Relaxed structures from a DFT study of P substituting for Si at the (112)[1-10] symmetric tilt grain boundary in C11b MoSi2

They can include metastable forms and reference structures, such as a clean host or a free molecule. Learned potentials proposed many of the starting structures, and made any amorphous part.

A bicrystal and its third vector (Mo56PSi111), relaxed in r2SCAN:
168
Lattice="9.056 0 0 4.528 9.0347 0 0 0 28.1458" pbc="T T T"
Mo 1.131 0.516 0
Mo 5.659 0.516 0
Mo 5.659 5.034 0
Mo 10.187 5.033 0
Si 3.395 4.014 1.129
Si 7.923 4.014 1.129
Si 7.922 8.531 1.129
Si 12.451 8.531 1.129
Si 5.659 2.734 1.343
Si 10.187 2.733 1.343
Si 5.659 7.251 1.343
Si 10.187 7.251 1.342
Mo 3.394 1.69 2.201
Mo 7.923 1.69 2.201
Mo 3.394 6.209 2.201
Mo 7.923 6.209 2.201
Si 1.13 0.559 2.748
Si 5.658 0.559 2.744
Si 5.658 5.077 2.745
Si 10.187 5.075 2.744
Si 3.394 3.955 3.555
Si 7.923 3.955 3.555
Si 7.922 8.473 3.556
Si 12.451 8.473 3.556
Mo 5.658 2.821 4.09
Mo 10.186 2.819 4.092
Mo 5.658 7.338 4.093
Mo 10.186 7.338 4.091
Si 3.394 1.702 4.741
Si 7.923 1.702 4.741
Si 3.394 6.219 4.741
Si 7.922 6.219 4.741
Si 1.13 0.553 5.425
Si 5.658 0.552 5.408
Si 5.658 5.069 5.411
Si 10.186 5.068 5.408
Mo 3.393 3.954 6.089
Mo 7.924 3.954 6.089
Mo 7.921 8.473 6.09
Mo 12.451 8.473 6.09
Si 5.658 2.837 6.699
Si 10.186 2.833 6.702
Si 5.658 7.354 6.704
Si 10.186 7.353 6.698
Si 3.393 1.683 7.393
Si 7.923 1.683 7.393
Si 3.397 6.205 7.391
Si 7.92 6.205 7.391
Mo 1.13 0.567 8.039
Mo 5.658 0.566 8.008
Mo 5.658 5.084 8.012
Mo 10.186 5.085 8.015
Si 3.395 3.968 8.683
Si 7.922 3.969 8.683
Si 7.917 8.49 8.694
Si 12.456 8.49 8.694
Si 10.186 2.793 9.341
Si 10.186 7.335 9.338
Si 5.658 2.821 9.352
Si 5.658 7.357 9.355
Mo 3.394 1.701 10.017
Mo 7.923 1.701 10.017
Mo 3.402 6.222 10.009
Mo 7.915 6.223 10.009
Si 5.658 0.552 10.522
Si 5.658 5.098 10.544
Si 10.186 5.083 10.528
Si 1.131 0.578 10.703
Si 3.399 3.962 11.336
Si 7.918 3.963 11.336
Si 7.905 8.482 11.353
Si 12.467 8.482 11.353
Mo 5.658 2.823 11.884
Mo 10.186 2.861 11.912
Mo 5.658 7.322 11.933
Mo 10.187 7.334 11.879
Si 3.408 1.736 12.683
Si 7.909 1.736 12.683
Si 3.359 6.26 12.719
Si 7.957 6.26 12.719
Si 5.659 0.499 12.934
Si 5.657 5.016 12.947
Si 10.186 5.04 12.948
Si 1.13 1.735 14.073
Mo 3.363 3.983 14.073
Mo 7.953 3.984 14.073
Mo 8.048 8.442 14.073
Mo 12.328 8.442 14.073
P 5.661 8.499 14.073
Si 5.66 0.498 15.212
Si 5.659 5.015 15.198
Si 10.187 5.039 15.197
Si 3.36 6.26 15.426
Si 7.958 6.26 15.426
Si 3.409 1.735 15.462
Si 7.909 1.736 15.463
Mo 10.187 2.861 16.233
Mo 5.659 7.321 16.212
Mo 5.659 2.822 16.262
Mo 10.187 7.333 16.266
Si 3.4 3.961 16.809
Si 7.919 3.962 16.809
Si 7.907 8.481 16.793
Si 12.468 8.481 16.793
Si 1.132 0.577 17.442
Si 5.66 0.551 17.624
Si 5.659 5.097 17.601
Si 10.188 5.082 17.617
Mo 3.396 1.7 18.128
Mo 7.924 1.7 18.128
Mo 3.403 6.222 18.136
Mo 7.916 6.222 18.136
Si 5.66 2.82 18.793
Si 10.188 2.791 18.804
Si 10.188 7.334 18.807
Si 5.66 7.356 18.791
Si 3.396 3.968 19.463
Si 7.923 3.968 19.463
Si 7.918 8.49 19.451
Si 12.457 8.49 19.451
Mo 1.132 0.566 20.106
Mo 5.66 0.565 20.138
Mo 5.66 5.083 20.134
Mo 10.188 5.084 20.13
Si 3.394 1.682 20.752
Si 7.925 1.682 20.752
Si 3.398 6.204 20.754
Si 7.921 6.204 20.754
Si 5.66 2.836 21.446
Si 10.188 2.832 21.443
Si 5.66 7.353 21.442
Si 10.188 7.352 21.447
Mo 3.394 3.954 22.057
Mo 7.925 3.954 22.057
Mo 7.922 8.472 22.055
Mo 12.452 8.472 22.055
Si 1.131 0.552 22.721
Si 5.659 0.551 22.738
Si 5.659 5.068 22.734
Si 10.187 5.067 22.738
Si 3.395 1.701 23.404
Si 7.924 1.701 23.404
Si 3.395 6.219 23.404
Si 7.923 6.219 23.404
Mo 5.659 2.821 24.056
Mo 10.187 2.819 24.053
Mo 5.659 7.338 24.053
Mo 10.187 7.338 24.055
Si 3.395 3.954 24.59
Si 7.923 3.954 24.59
Si 7.922 8.472 24.59
Si 12.452 8.472 24.59
Si 1.131 0.558 25.397
Si 5.659 0.558 25.402
Si 5.659 5.076 25.4
Si 10.187 5.075 25.401
Mo 3.395 1.69 25.945
Mo 7.923 1.69 25.945
Mo 3.395 6.209 25.945
Mo 7.923 6.209 25.945
Si 5.659 2.734 26.802
Si 10.187 2.733 26.802
Si 5.659 7.251 26.802
Si 10.187 7.251 26.803
Si 3.395 4.014 27.016
Si 7.923 4.014 27.016
Si 7.922 8.531 27.016
Si 12.451 8.531 27.016
